Relaxed surfaces of GeInS (R-3m)

Miller indices refer to the conventional cell with roughly a = 3.9 Å, c = 33.9 Å. A slab's termination, or an adsorbate's site, needn't be the most stable one. Unless it was free, the lattice is the bulk crystal's, which may come from another functional.

A (0001) slab (2 Ge, 2 In and 2 S atoms), relaxed in r2SCAN+rVV10:
6
Lattice="3.9361 0 0 -1.968 3.4088 0 0 0 22.6576" pbc="T T F"
S 0 0 7.168
In 1.968 1.136 8.288
Ge 1.968 1.136 10.904
Ge 0 2.273 11.753
In 0 2.273 14.37
S 0 0 15.49
